Relaxed surfaces of SnCCrMn2 (P4/mmm)

Miller indices refer to the conventional cell with roughly a = 4.1 Å, c = 4.0 Å. A slab's termination, or an adsorbate's site, needn't be the most stable one. Unless it was free, the lattice is the bulk crystal's, which may come from another functional.

A (100) slab (4 C, 4 Cr, 8 Mn and 4 Sn atoms), relaxed in r2SCAN with the first 10 atoms held:
20
Lattice="4.0824 0 0 0 8.2053 0 0 0 20.4035" pbc="T T F"
Mn 0 2.017 5.801
C 2.041 2.156 5.81
Mn 0 6.12 5.801
C 2.041 6.258 5.81
Cr 2.041 0.036 6
Cr 2.041 4.139 6
Mn 2.041 2.031 7.931
Sn 0 4.086 7.931
Mn 2.041 6.133 7.931
Sn 0 8.188 7.931
Cr 2.041 0.008 9.985
Mn 0 2.001 10.014
C 2.041 2.099 9.972
Cr 2.041 4.11 9.985
Mn 0 6.103 10.014
C 2.041 6.202 9.972
Mn 2.041 2.05 12.008
Mn 2.041 6.152 12.008
Sn 0 4.067 12.153
Sn 0 8.17 12.153

A (100) slab (4 C, 4 Cr, 8 Mn and 4 Sn atoms), relaxed in r2SCAN with the first 10 atoms held:
20
Lattice="4.0824 0 0 0 8.2053 0 0 0 20.4035" pbc="T T F"
Sn 0 4.08 5.77
Sn 0 8.183 5.77
Mn 2.041 2.062 5.906
Mn 2.041 6.164 5.906
Cr 2.041 0.021 7.931
Mn 0 2.031 7.931
C 2.041 2.088 7.931
Cr 2.041 4.124 7.931
Mn 0 6.133 7.931
C 2.041 6.191 7.931
Mn 2.041 2.04 9.98
Sn 0 4.083 9.987
Mn 2.041 6.143 9.98
Sn 0 8.185 9.987
Cr 2.041 0.038 11.915
Cr 2.041 4.141 11.915
Mn 0 2.019 12.113
C 2.041 2.158 12.103
Mn 0 6.121 12.113
C 2.041 6.26 12.103

A (100) slab with CH3 added as an adsorbate (9 C, 8 Cr, 3 H, 16 Mn and 8 Sn atoms, net moment 0.4 μB), relaxed in r2SCAN with the first 20 atoms held:
44
Lattice="8.1647 0 0 0 8.2053 0 0 0 20.4035" pbc="T T F"
Sn 0 4.08 5.77
Sn 4.082 4.08 5.77
Sn 0 8.183 5.77
Sn 4.082 8.183 5.77
Mn 2.041 2.062 5.906
Mn 6.124 2.062 5.906
Mn 2.041 6.164 5.906
Mn 6.124 6.164 5.906
Cr 2.041 0.021 7.931
Cr 6.124 0.021 7.931
Mn 0 2.031 7.931
Mn 4.082 2.031 7.931
C 2.041 2.088 7.931
C 6.124 2.088 7.931
Cr 2.041 4.124 7.931
Cr 6.124 4.124 7.931
Mn 0 6.133 7.931
Mn 4.082 6.133 7.931
C 2.041 6.191 7.931
C 6.124 6.191 7.931
Mn 2.058 2.048 9.976
Mn 6.117 2.102 9.987
Sn 0.005 4.072 9.966
Sn 4.096 4.102 10.014
Mn 2.015 6.125 9.989
Mn 6.138 6.115 9.974
Sn 4.071 8.194 9.983
Sn 8.155 8.168 9.966
Cr 6.128 0.068 11.839
Cr 1.989 0.029 11.893
Cr 2.047 4.145 11.926
Mn 0.012 1.972 12.022
Cr 6.191 4.169 12.036
C 6.066 6.325 12.015
Mn 4.09 2.023 12.112
C 2.051 2.146 12.092
C 6.135 2.159 12.121
Mn 4.038 6.139 12.142
C 1.994 6.269 12.098
Mn 8.102 6.022 12.211
C 7.628 4.73 13.819
H 6.669 4.21 14.046
H 0.252 4.047 14.145
H 7.605 5.587 14.505

A (100) slab with CH3 added as an adsorbate (9 C, 8 Cr, 3 H, 16 Mn and 8 Sn atoms, net moment 0.3 μB), relaxed in r2SCAN with the first 20 atoms held:
44
Lattice="8.1647 0 0 0 8.2053 0 0 0 20.4035" pbc="T T F"
Mn 0 2.017 5.801
Mn 4.082 2.017 5.801
C 2.041 2.156 5.81
C 6.124 2.156 5.81
Mn 0 6.12 5.801
Mn 4.082 6.12 5.801
C 2.041 6.258 5.81
C 6.124 6.258 5.81
Cr 2.041 0.036 6
Cr 6.124 0.036 6
Cr 2.041 4.139 6
Cr 6.124 4.139 6
Mn 2.041 2.031 7.931
Mn 6.124 2.031 7.931
Sn 0 4.086 7.931
Sn 4.082 4.086 7.931
Mn 2.041 6.133 7.931
Mn 6.124 6.133 7.931
Sn 0 8.188 7.931
Sn 4.082 8.188 7.931
Cr 2.04 0.006 10.015
Cr 6.122 0.007 9.96
Mn 4.085 2.009 9.978
Mn 8.163 2.009 9.978
C 2.041 2.107 9.961
C 6.124 2.103 9.95
Cr 2.042 4.123 9.98
Cr 6.123 4.118 9.957
Mn 0.006 6.118 10.041
Mn 4.074 6.118 10.041
C 2.04 6.209 10.029
C 6.123 6.207 9.977
Mn 2.042 2.048 11.991
Mn 6.124 2.047 11.966
Mn 6.121 6.143 12.019
Sn 4.102 4.023 12.121
Sn 8.146 4.023 12.122
Sn 4.108 8.199 12.128
Sn 8.137 8.202 12.128
Mn 2.033 6.133 12.159
C 2 6.24 14.228
H 2.812 5.637 14.639
H 1.059 5.846 14.616
H 2.116 7.259 14.6

A (100) slab (8 C, 8 Cr, 16 Mn and 8 Sn atoms), relaxed in r2SCAN with the first 20 atoms held:
40
Lattice="8.1647 0 0 0 8.2053 0 0 0 20.4035" pbc="T T F"
Sn 0 4.08 5.77
Sn 4.082 4.08 5.77
Sn 0 8.183 5.77
Sn 4.082 8.183 5.77
Mn 2.041 2.062 5.906
Mn 6.124 2.062 5.906
Mn 2.041 6.164 5.906
Mn 6.124 6.164 5.906
Cr 2.041 0.021 7.931
Cr 6.124 0.021 7.931
Mn 0 2.031 7.931
Mn 4.082 2.031 7.931
C 2.041 2.088 7.931
C 6.124 2.088 7.931
Cr 2.041 4.124 7.931
Cr 6.124 4.124 7.931
Mn 0 6.133 7.931
Mn 4.082 6.133 7.931
C 2.041 6.191 7.931
C 6.124 6.191 7.931
Mn 2.041 2.042 9.983
Mn 6.123 2.042 9.983
Sn 0.001 4.082 9.989
Sn 4.082 4.082 9.987
Mn 2.041 6.144 9.982
Mn 6.123 6.143 9.983
Sn 0.001 8.186 9.987
Sn 4.082 8.185 9.989
Cr 2.041 0.041 11.919
Cr 6.124 0.04 11.918
Cr 2.041 4.143 11.917
Cr 6.124 4.143 11.918
Mn 4.082 2.019 12.116
Mn 8.164 2.017 12.115
C 2.04 2.158 12.105
C 6.123 2.157 12.105
Mn 0.001 6.123 12.115
Mn 4.082 6.12 12.115
C 2.042 6.261 12.105
C 6.124 6.261 12.104
